Relaxed structures: P63mc CdSe(10-10) on Fm-3m BaS(100)

2 cells of CdSe(10-10) on 3 of BaS(100), with [1-210] along [011]; the film is strained by +4.4% and −3.9% in the plane and −0.5% along its normal. The learned potential PET-MAD placed the film on the substrate, for up to three pairs of terminations. DFT then relaxed up to 6 Å on each side of the interface, with the rest of the substrate held and the rest of the film rigid, and the same atoms of each slab alone.

The interface (18 Ba, 24 Cd, 18 S and 24 Se atoms), relaxed in r2SCAN+rVV10:
84
Lattice="4.517 0 0 0 13.551 0 0 0 51.84" pbc="T T F"
Ba 2.262 2.259 6.648
Ba 2.262 6.776 6.648
Ba 2.262 11.293 6.648
S 0.002 0.002 6.654
S 0.002 4.519 6.654
S 0.002 9.036 6.654
Ba 0.004 0.004 9.789
S 2.26 2.264 9.78
Ba 0.004 4.521 9.789
S 2.26 6.781 9.78
Ba 0.004 9.038 9.789
S 2.26 11.298 9.78
S 0 0 12.997
Ba 2.259 2.259 12.997
S 0 4.517 12.997
Ba 2.259 6.776 12.997
S 0 9.034 12.997
Ba 2.259 11.293 12.997
Ba 0 0 16.191
S 2.259 2.259 16.191
Ba 0 4.517 16.191
S 2.259 6.776 16.191
Ba 0 9.034 16.191
S 2.259 11.293 16.191
Ba 2.253 6.746 19.268
S 4.512 9.068 19.324
S 4.512 4.475 19.436
Ba 2.253 11.29 19.404
Ba 2.253 2.264 19.477
S 4.511 13.548 19.597
S 2.253 6.866 22.213
Ba 4.509 8.891 22.445
S 2.249 11.085 22.58
S 2.245 2.332 22.704
Ba 4.507 4.743 22.701
Ba 4.504 13.514 22.881
Cd 2.239 10.508 25.131
Cd 2.234 2.887 25.195
Se 2.219 5.567 25.433
Se 2.228 13.076 25.555
Se 4.494 9.298 26.086
Cd 4.477 6.545 26.354
Se 4.491 2.541 26.492
Cd 4.486 13.505 26.885
Cd 4.482 9.855 28.752
Cd 4.482 3.431 28.97
Se 4.481 6.052 28.972
Se 4.482 12.492 29.233
Se 2.224 2.57 30.099
Cd 2.224 6.705 30.136
Se 2.224 9.346 30.099
Cd 2.224 13.48 30.136
Cd 2.223 3.316 32.636
Cd 2.223 10.091 32.636
Se 2.224 5.955 32.672
Se 2.224 12.731 32.672
Se 4.482 2.57 33.827
Se 4.482 9.346 33.827
Cd 4.482 6.705 33.864
Cd 4.482 13.48 33.864
Cd 4.482 3.316 36.364
Se 4.483 5.955 36.4
Cd 4.482 10.091 36.364
Se 4.483 12.731 36.4
Se 2.224 2.57 37.555
Cd 2.224 6.705 37.592
Se 2.224 9.346 37.555
Cd 2.224 13.48 37.592
Cd 2.223 3.316 40.092
Se 2.224 5.955 40.129
Cd 2.223 10.091 40.092
Se 2.224 12.731 40.129
Se 4.481 2.607 41.299
Cd 4.484 6.744 41.258
Se 4.481 9.383 41.299
Cd 4.484 13.519 41.258
Se 4.485 5.997 43.804
Se 4.485 12.773 43.804
Cd 4.484 3.298 43.89
Cd 4.484 10.074 43.89
Cd 2.228 0.404 44.4
Cd 2.228 7.179 44.4
Se 2.225 2.805 45.181
Se 2.225 9.58 45.181

The strained slab of P63mc CdSe(10-10) alone (24 Cd and 24 Se atoms), relaxed in r2SCAN+rVV10:
48
Lattice="4.517 0 0 0 13.551 0 0 0 33.6" pbc="T T F"
Se 2.221 6.165 6.733
Se 2.22 12.939 6.733
Cd 2.223 3.765 7.515
Cd 2.221 10.54 7.517
Cd 4.479 6.664 8.022
Cd 4.479 13.441 8.02
Se 4.481 2.591 8.11
Se 4.479 9.364 8.112
Se 4.477 5.976 10.618
Se 4.477 12.753 10.615
Cd 4.479 3.338 10.656
Cd 4.479 10.114 10.657
Se 2.219 2.548 11.786
Cd 2.219 6.683 11.822
Se 2.219 9.324 11.786
Cd 2.219 13.458 11.822
Cd 2.219 3.294 14.322
Cd 2.219 10.069 14.322
Se 2.22 5.933 14.359
Se 2.22 12.709 14.359
Se 4.477 2.548 15.514
Se 4.477 9.324 15.514
Cd 4.478 6.683 15.55
Cd 4.478 13.458 15.55
Cd 4.477 3.294 18.05
Cd 4.477 10.069 18.05
Se 4.478 5.933 18.087
Se 4.478 12.709 18.087
Se 2.219 2.548 19.242
Se 2.219 9.324 19.242
Cd 2.219 6.683 19.279
Cd 2.219 13.458 19.279
Cd 2.219 3.294 21.778
Se 2.22 5.933 21.815
Cd 2.219 10.069 21.778
Se 2.22 12.709 21.815
Cd 4.479 6.722 22.944
Cd 4.479 13.497 22.944
Se 4.477 2.585 22.985
Se 4.477 9.361 22.985
Se 4.481 5.975 25.49
Se 4.481 12.751 25.49
Cd 4.479 3.276 25.576
Cd 4.479 10.052 25.576
Cd 2.223 0.382 26.086
Cd 2.223 7.157 26.086
Se 2.22 2.783 26.867
Se 2.22 9.558 26.867
